Relaxed structures from a DFT study of interstitial H in a stack of amorphous HfO2 between TaN(001) electrodes with 4.8 more O per nm²

They can include metastable forms and reference structures, such as a clean host or a free molecule. Learned potentials proposed many of the starting structures, and made any amorphous part.

A periodic cell (HHf57N65O126Ta65), relaxed in r2SCAN:
314
Lattice="11.2093 0 0 0 11.2093 0 -0.2153 0.2225 28.7962" pbc="T T T"
Ta 10.711 0.121 0.02
Ta 3.691 1.121 0.048
N 5.82 1.305 0.034
Ta 7.084 6.264 0.041
Ta 7.865 1.886 0.084
Ta 1.046 2.736 0.089
Ta 5.472 3.543 0.057
Ta 9.692 4.281 0.133
N 5.013 5.702 0.141
Ta 1.893 9.748 0.086
N 4.101 10.133 0.107
N 8.349 10.783 0.095
N 3.243 3.217 0.151
N 0.577 4.88 0.228
N 9.263 6.569 0.221
N 2.291 7.608 0.248
N 6.805 8.347 0.188
N 10.99 9.195 0.173
N 2.828 5.387 1.528
Ta 7.656 3.908 2.048
N 6.178 10.385 2.008
Ta 1.527 0.497 2.06
N 3.615 1.22 2.142
Ta 10.234 2.357 2.067
N 0.193 7.03 2.077
N 4.535 7.96 2.08
N 8.928 8.745 2.08
N 7.031 6.056 2.242
Ta 4.069 10.231 2.249
N 10.502 0.124 2.348
Ta 5.826 1.339 2.314
N 8.051 1.761 2.347
N 1.156 2.74 2.326
Ta 3.199 3.426 2.291
N 5.444 3.566 2.263
Ta 0.846 4.968 2.349
Ta 2.401 7.301 2.347
Ta 6.77 8.298 2.343
N 2.033 9.514 2.296
Ta 8.273 10.787 2.255
Ta 4.812 5.721 2.357
Ta 9.207 6.601 2.361
Ta 11.099 9.211 2.357
N 9.808 4.473 2.462
N 10.173 2.303 4.246
N 1.61 0.575 4.292
Ta 3.797 0.956 4.271
Ta 4.561 7.777 4.31
Ta 6.258 10.57 4.329
Ta 5.285 3.55 4.441
N 7.545 3.979 4.412
Ta 2.841 5.316 4.437
Ta 7.208 6.259 4.391
Ta 0.284 7.17 4.353
Ta 8.725 8.579 4.389
N 8.483 10.807 4.387
Ta 1.044 2.701 4.538
N 3.165 3.092 4.547
N 0.633 4.958 4.521
N 10.772 9.221 4.525
Ta 1.8 9.591 4.482
N 4.072 9.975 4.516
Ta 10.634 0.176 4.588
N 5.949 1.501 4.588
Ta 8.133 1.791 4.601
N 5.052 5.705 4.642
N 9.417 6.528 4.59
N 2.442 7.504 4.577
N 6.575 8.404 4.617
Ta 9.709 4.407 4.706
N 3.525 0.945 6.487
N 6.307 10.514 6.545
Ta 1.356 0.642 6.559
N 5.565 3.618 6.637
Ta 7.773 4.016 6.625
Ta 0.657 4.728 6.641
N 2.774 5.308 6.64
N 7.08 6.105 6.616
N 4.463 7.892 6.581
N 8.838 8.706 6.585
N 2.031 9.787 6.609
Ta 8.437 10.862 6.565
N 7.901 1.82 6.741
Ta 10.124 2.341 6.657
N 0.214 7.016 6.696
Ta 11.087 9.205 6.676
Ta 5.647 1.439 6.801
N 1.115 2.717 6.828
Ta 3.367 3.077 6.759
Ta 9.277 6.57 6.78
Ta 2.298 7.619 6.771
Ta 6.624 8.28 6.834
Ta 4.171 10.096 6.814
Ta 4.911 5.695 6.902
N 10.505 0.122 6.965
N 9.798 4.474 7.142
N 0.772 5.091 8.701
N 8.37 10.752 8.712
N 1.518 0.459 8.765
Ta 3.759 0.845 8.807
Ta 8.154 1.702 8.798
N 10.21 2.352 8.782
N 7.423 3.965 8.796
Ta 7.19 6.27 8.819
N 10.936 9.157 8.833
Ta 2.041 9.536 8.823
Ta 6.268 10.32 8.807
N 3.008 3.013 8.873
Ta 5.18 3.575 8.858
Ta 2.893 5.252 8.911
N 2.437 7.363 8.899
Ta 4.568 7.75 8.874
N 5.931 1.396 8.955
N 9.304 6.646 9.037
N 6.959 8.348 9.04
Ta 0.237 7.064 9.134
N 4.149 9.88 9.055
N 5.064 5.674 9.179
Ta 10.409 11.269 9.201
Ta 10.088 4.586 9.365
Ta 1.057 2.363 9.516
Ta 8.928 8.679 9.682
H 7.667 4.01 9.792
O 7.936 2.098 10.721
O 0.189 3.767 10.749
O 11.111 1.023 10.755
O 7.045 5.906 10.815
O 6.252 10.501 10.778
O 4.045 0.679 10.901
O 5.107 3.374 10.879
O 2.891 5.147 10.946
O 2.225 9.549 10.906
O 9.535 10.219 10.87
O 0.69 7.18 11.05
O 4.619 7.819 10.988
O 9.133 4.514 11.14
O 1.992 2.179 11.217
Hf 6.025 1.31 11.286
Hf 5.13 5.892 11.504
O 8.657 7.976 11.477
Hf 4.251 9.868 11.531
Hf 0.889 5.278 11.982
Hf 3.498 3.073 12.346
Hf 8.403 6.077 12.407
Hf 8.749 2.771 12.505
Hf 1.379 8.597 12.536
Hf 0.816 1.026 12.577
O 0.297 10.329 12.685
Hf 9.415 9.593 12.812
O 7.501 1.179 12.857
O 6.41 6.725 12.997
O 5.312 10.724 13.028
O 5.173 2.206 13.053
O 7.512 4.291 13.059
O 4.394 4.863 13.115
O 10.453 5.538 13.233
O 10.585 8.097 13.249
O 10.493 2.046 13.316
O 1.902 4.094 13.273
O 3.216 9.186 13.267
O 1.706 6.634 13.395
O 2.609 1.393 13.457
O 7.759 9.005 14.094
Hf 5.988 0.826 14.221
O 9.443 10.879 14.387
Hf 3.057 5.275 14.636
O 8.554 2.755 14.706
O 8.361 6.285 14.722
O 4.287 7.024 14.688
Hf -0.084 6.826 14.807
Hf 6.347 7.598 14.772
O 1.274 8.646 14.882
O 0.672 0.508 15.114
Hf 7.36 4.349 15.087
O 3.361 3.255 15.218
Hf 9.95 1.478 15.392
Hf 3.34 8.64 15.361
Hf 2.559 1.241 15.456
O 4.492 0.723 15.623
O 5.245 9.302 15.692
O 7.121 0.234 15.79
O 10.074 8.399 15.848
O 1.633 6.212 15.869
Hf 8.375 9.832 15.897
O 6.134 3.122 16.066
O 6.3 5.969 16.107
O -0.09 2.893 16.23
Hf 0.415 9.886 16.189
O 2.542 10.393 16.501
O 10.508 5.77 16.608
O 7.42 8.158 16.631
O 3.768 5.216 16.788
O 9.908 10.908 16.803
O 8.399 4.415 16.905
Hf 8.626 6.54 16.874
Hf 4.305 3.284 17.049
Hf 5.531 10.832 17.113
O 2.658 2.043 17.307
O 3.522 7.743 17.256
O 8.955 1.887 17.454
Hf 10.396 3.954 17.64
O 5.404 1.63 17.899
Hf 2.13 6.286 17.864
Hf 5.271 6.467 17.884
O 0.875 8.912 17.904
O 7.27 10.26 17.94
Hf 7.227 2.817 18.086
O 0.786 0.502 18.187
O 1.248 4.394 18.399
O 9.475 7.633 18.355
O 5.723 4.347 18.465
O 7.364 6.366 18.645
Hf 10.024 0.515 18.716
Hf 2.319 10.323 18.756
O 4.47 10.646 18.839
Hf 1.677 2.343 19.042
O 10.849 2.497 19.128
O 5.646 8.143 19.107
Hf 7.69 8.576 19.074
O 3.745 5.99 19.189
O 3.637 3.141 19.271
O 8.502 3.752 19.374
O 9.394 9.905 19.446
O 0.994 6.825 19.519
Hf 10.887 8.438 19.602
O 6.803 1.659 19.809
Hf 4.709 1.371 19.881
O 2.68 0.838 20.006
O 0.763 10.098 20.145
O 2.956 9.013 20.169
O 10.325 5.051 20.332
O 9.182 1.213 20.428
Hf 4.558 4.568 20.404
Hf 8.236 5.479 20.408
O 8.543 7.46 20.725
Hf 4.864 9.104 20.812
Hf 10.02 2.981 20.993
Hf 1.111 5.429 21.048
O 7.067 9.507 20.959
O 1.016 3.213 21.228
Hf 7.497 0.402 21.294
O 6.375 4.991 21.258
O 5.319 11.321 21.392
O 4.913 2.793 21.502
O 3.092 5.04 21.668
O 10.896 8.454 21.742
O 4.814 7.423 21.824
Hf 1.718 9.53 21.892
O 8.596 4.188 22.123
O 1.914 7.247 22.117
Hf 8.651 8.637 22.387
O 3.623 9.92 22.429
O 8.96 10.65 22.41
O 0.918 11.276 22.637
O 7.246 1.717 22.721
O 10.407 1.944 22.662
Hf 6.348 3.546 22.845
O 0.147 5.371 22.766
Hf 3.736 6.44 23.158
O 9.361 6.893 23.166
Hf 1.084 2.367 23.29
Hf 4.435 0.298 23.36
Hf 0.312 7.379 23.505
Hf 10.406 11.133 23.72
O 4.836 4.744 23.866
Hf 9.438 4.908 23.861
O 2.856 1.441 23.967
O 7.427 8.431 24.009
O 1.481 9.03 24.032
O 6.233 10.847 24.013
O 10.055 9.075 24.204
O 5.316 2.154 24.328
O 2.128 3.833 24.302
O 4.555 7.959 24.527
O 7.599 3.495 24.556
O 10.772 3.566 24.637
O 2.152 6.62 24.607
O 9.067 1.013 24.8
O 0.5 1.156 24.976
Hf 7.126 1.338 25.042
O 8.081 5.848 24.997
O 3.737 10.448 25.039
O 10.688 6.272 25.085
Hf 3.912 3.397 25.344
Hf 8.957 7.662 25.324
Hf 6.075 9.278 25.304
Hf 2.851 8.441 25.511
Hf 0.991 4.904 25.663
Hf 2.231 0.404 25.821
Hf 10.064 2.259 26.291
Hf 7.37 4.508 26.408
O 7.845 8.954 26.53
O 6.353 11.166 26.506
O 2.873 4.718 26.562
O 3.411 1.722 26.678
O 7.819 2.247 26.782
O 5.386 3.794 26.753
O 9.398 4.341 26.822
O 1.884 9.844 26.796
O 10.345 0.347 26.938
O 0.655 3.208 26.883
O 6.796 6.412 26.968
O 10.041 7.998 27.049
O 1.033 6.501 27.074
O 3.509 7.249 27.066
O 5.075 9.116 27.071
Ta 2.633 5.827 28.254
Ta 5.987 10.566 28.338
Ta 8.708 8.909 28.381
N 1.39 0.912 28.533
N 9.824 2.392 28.62
N 7.326 4.312 28.634
Ta -0.035 7.261 28.579
Ta 4.351 8.116 28.69

A periodic cell (HHf57N65O126Ta65), relaxed in r2SCAN:
314
Lattice="11.2093 0 0 0 11.2093 0 -0.2153 0.2225 28.7962" pbc="T T T"
Ta 10.758 0.145 0.013
Ta 3.627 1.136 0.042
N 5.816 1.333 0.068
Ta 7.865 1.912 0.087
Ta 1.047 2.768 0.113
Ta 5.505 3.606 0.094
Ta 9.714 4.277 0.138
Ta 7.133 6.266 0.06
Ta 1.959 9.756 0.071
N 4.135 10.167 0.118
N 8.333 10.805 0.094
N 3.263 3.236 0.176
N 0.581 4.881 0.219
N 5.032 5.732 0.17
N 9.271 6.568 0.227
N 2.328 7.632 0.245
N 6.808 8.357 0.197
N 11.028 9.23 0.167
N 2.839 5.421 1.551
N 0.205 7.052 1.999
N 8.956 8.753 2.03
N 6.189 10.408 2.041
Ta 1.607 0.525 2.055
N 3.7 1.262 2.141
Ta 10.247 2.371 2.086
Ta 7.583 3.916 2.074
N 4.554 7.981 2.102
Ta 8.305 10.758 2.25
N 10.569 0.116 2.317
Ta 5.891 1.353 2.332
N 8.109 1.747 2.267
Ta 3.184 3.465 2.304
N 5.401 3.572 2.346
Ta 0.833 4.998 2.348
N 7.055 6.093 2.292
Ta 6.792 8.34 2.348
N 2.022 9.521 2.265
Ta 4.057 10.239 2.268
N 1.16 2.755 2.371
N 9.77 4.485 2.437
Ta 4.833 5.739 2.391
Ta 9.231 6.648 2.381
Ta 2.407 7.338 2.351
Ta 11.109 9.185 2.356
N 1.607 0.631 4.273
Ta 3.747 0.891 4.265
N 10.089 2.212 4.305
Ta 0.297 7.072 4.274
Ta 4.501 7.769 4.337
Ta 7.899 1.749 4.426
N 7.506 3.985 4.405
Ta 7.256 6.278 4.449
Ta 8.762 8.606 4.361
Ta 1.825 9.703 4.447
Ta 6.326 10.612 4.364
N 8.56 10.822 4.388
N 3.174 3.088 4.518
Ta 5.263 3.708 4.545
Ta 2.854 5.348 4.507
N 4.111 9.983 4.534
Ta 10.7 0.121 4.59
N 5.742 1.56 4.606
Ta 1.017 2.687 4.595
N 0.637 4.902 4.558
N 9.453 6.515 4.591
N 2.378 7.576 4.606
N 6.568 8.417 4.602
N 10.879 9.125 4.566
Ta 9.69 4.388 4.702
N 5.08 5.793 4.696
N 3.534 0.954 6.49
N 6.285 10.575 6.542
Ta 1.406 0.684 6.564
N 7.89 1.796 6.605
Ta 10.123 2.418 6.636
Ta 7.787 3.98 6.611
N 0.241 7.049 6.632
N 4.451 7.918 6.588
N 8.812 8.775 6.579
N 1.999 9.766 6.601
Ta 8.436 10.873 6.582
Ta 3.361 3.116 6.723
N 5.591 3.668 6.748
Ta 0.649 4.766 6.686
N 2.769 5.351 6.704
N 7.146 6.134 6.695
Ta 11.037 9.282 6.731
Ta 5.617 1.487 6.804
Ta 9.301 6.757 6.757
Ta 2.313 7.617 6.831
Ta 6.593 8.341 6.813
Ta 4.17 10.091 6.832
N 10.505 0.236 6.904
N 1.134 2.764 6.859
Ta 4.932 5.76 6.981
N 9.795 4.608 7.054
N 1.574 0.474 8.743
Ta 8.19 1.873 8.735
N 8.372 10.807 8.705
Ta 3.782 0.872 8.833
N 10.3 2.37 8.753
N 0.669 5.146 8.786
Ta 6.287 10.355 8.781
N 3.044 3.03 8.877
Ta 5.075 3.529 8.9
N 7.874 4.116 8.88
Ta 7.24 6.355 8.86
N 9.319 6.884 8.9
Ta 4.603 7.748 8.908
N 10.872 9.279 8.933
Ta 1.976 9.512 8.853
N 5.992 1.469 8.962
Ta 2.839 5.304 8.98
Ta 0.309 7.268 8.97
N 2.5 7.369 8.992
N 6.884 8.379 9.04
Ta 10.383 0.081 9.143
N 4.127 9.896 9.06
N 5.104 5.627 9.248
Ta 10.053 4.395 9.35
Ta 1.111 2.331 9.507
Ta 8.847 8.784 9.712
H 7.476 4.097 9.825
O -0.031 0.936 10.709
O 8.003 2.23 10.756
O 0.024 3.55 10.788
O 6.248 10.526 10.769
O 4.082 0.696 10.918
O 5.116 3.377 10.907
O 2.721 5.057 10.931
O 7.199 5.865 10.851
O 2.182 9.556 10.924
O 9.444 10.32 10.923
O 0.618 7.139 10.992
O 4.682 7.799 11.036
O 9.737 5.309 11.054
Hf 6.081 1.318 11.214
O 2.014 2.158 11.221
Hf 5.283 5.882 11.523
O 8.522 8.092 11.475
Hf 4.226 9.833 11.515
Hf 0.738 5.228 11.946
Hf 3.507 3.019 12.381
Hf 0.833 0.928 12.54
Hf 8.624 6.222 12.496
Hf 1.305 8.499 12.49
Hf 8.764 2.523 12.632
O 0.229 10.235 12.728
O 7.534 0.948 12.808
Hf 9.36 9.614 12.829
O 5.249 2.101 13.029
O 7.856 4.284 12.999
O 4.413 4.835 13.062
O 6.516 6.635 13.053
O 5.281 10.482 13.085
O 1.888 4.05 13.236
O 10.386 7.926 13.196
O 3.126 9.121 13.236
O 1.653 6.581 13.339
O 2.618 1.291 13.433
O 10.546 1.941 13.355
O 10.522 5.372 13.465
O 7.727 9.004 14.129
Hf 5.98 0.647 14.171
O 9.467 10.831 14.47
Hf 3.029 5.238 14.559
O 4.277 6.999 14.634
O 8.484 2.581 14.73
O 8.466 6.271 14.783
Hf 6.321 7.591 14.783
Hf -0.111 6.764 14.856
O 1.203 8.578 14.85
Hf 7.437 4.34 15.04
O 3.414 3.213 15.116
O 0.669 0.487 15.16
Hf 3.3 8.601 15.306
Hf 2.571 1.191 15.436
Hf 9.972 1.44 15.508
O 4.505 0.688 15.596
O 5.196 9.263 15.697
O 7.096 0.177 15.789
O 1.629 6.145 15.834
O 10.037 8.362 15.87
Hf 8.37 9.792 15.95
O 6.186 3.137 16.054
O 6.315 5.926 16.061
Hf 0.387 9.85 16.156
O 11.08 2.914 16.291
O 2.534 10.352 16.458
O 7.37 8.119 16.632
O 3.762 5.177 16.747
O 10.548 5.799 16.767
O 8.433 4.383 16.852
Hf 8.628 6.532 16.892
O 9.911 10.855 16.878
Hf 4.343 3.269 16.974
Hf 5.517 10.796 17.103
O 2.668 2.066 17.243
O 3.488 7.696 17.215
O 8.963 1.818 17.497
Hf 10.378 3.968 17.741
Hf 2.112 6.246 17.835
Hf 5.259 6.437 17.846
O 5.407 1.601 17.866
O 0.85 8.919 17.891
O 7.251 10.22 17.947
Hf 7.236 2.784 18.045
O 0.82 0.522 18.138
O 5.727 4.332 18.436
O 1.265 4.375 18.447
O 9.436 7.679 18.37
O 7.356 6.343 18.636
Hf 2.299 10.321 18.726
Hf 10.078 0.457 18.791
O 4.454 10.622 18.832
Hf 1.698 2.331 18.993
O 5.613 8.111 19.096
Hf 7.653 8.557 19.106
O 10.874 2.459 19.166
O 3.655 3.115 19.237
O 3.737 5.964 19.153
O 8.528 3.75 19.315
O 0.988 6.825 19.497
O 9.349 9.892 19.523
Hf 10.881 8.434 19.587
O 6.801 1.659 19.791
Hf 4.713 1.361 19.854
O 2.681 0.831 19.979
O 0.7 10.155 20.105
O 2.895 9.017 20.157
O 10.33 5.031 20.28
O 9.18 1.217 20.448
Hf 4.552 4.545 20.37
Hf 8.221 5.454 20.393
O 8.499 7.421 20.75
Hf 4.824 9.104 20.785
Hf 10.034 2.972 21.01
Hf 1.113 5.427 21.028
O 7.033 9.49 20.968
O 6.365 4.967 21.239
Hf 7.49 0.396 21.286
O 1.009 3.216 21.265
O 5.316 11.312 21.369
O 4.896 2.778 21.491
O 3.096 5.035 21.643
O 10.902 8.452 21.724
O 4.793 7.431 21.805
Hf 1.683 9.554 21.875
O 8.603 4.194 22.108
O 1.909 7.233 22.108
Hf 8.633 8.635 22.386
O 3.596 9.937 22.399
O 8.936 10.649 22.422
O 0.874 11.272 22.619
O 7.226 1.721 22.708
O 10.394 1.951 22.684
O 0.127 5.378 22.739
Hf 6.32 3.542 22.841
Hf 3.722 6.441 23.132
O 9.365 6.908 23.176
Hf 4.45 0.302 23.328
Hf 1.082 2.373 23.292
Hf 0.313 7.379 23.498
Hf 10.384 11.139 23.729
Hf 9.445 4.917 23.849
O 2.832 1.388 23.909
O 4.826 4.751 23.864
O 7.415 8.432 24.005
O 1.492 9.032 24.019
O 6.247 10.86 24.006
O 10.053 9.082 24.202
O 5.292 2.159 24.329
O 2.132 3.813 24.33
O 4.553 7.951 24.516
O 7.577 3.501 24.552
O 10.773 3.576 24.641
O 2.15 6.615 24.601
O 9.056 1.031 24.805
O 0.5 1.146 24.984
Hf 7.117 1.355 25.042
O 8.088 5.848 24.992
O 3.781 10.437 25.016
O 10.695 6.273 25.081
Hf 8.948 7.673 25.323
Hf 6.059 9.295 25.298
Hf 3.932 3.441 25.377
Hf 2.857 8.425 25.502
Hf 0.988 4.905 25.684
Hf 2.263 0.399 25.765
Hf 10.072 2.269 26.295
Hf 7.388 4.518 26.409
O 7.831 8.976 26.512
O 6.335 11.194 26.508
O 2.872 4.735 26.581
O 3.398 1.731 26.663
O 7.826 2.264 26.786
O 5.404 3.827 26.772
O 9.417 4.349 26.829
O 1.921 9.857 26.784
O 10.314 0.351 26.943
O 0.657 3.21 26.892
O 6.834 6.422 26.985
O 10.024 8.021 27.047
O 1.035 6.524 27.078
O 3.529 7.241 27.063
O 5.078 9.12 27.078
Ta 2.623 5.851 28.271
Ta 6.007 10.594 28.339
Ta 8.699 8.928 28.374
N 1.368 0.921 28.53
N 9.837 2.398 28.64
N 7.369 4.323 28.643
Ta -0.049 7.283 28.587
Ta 4.361 8.113 28.686
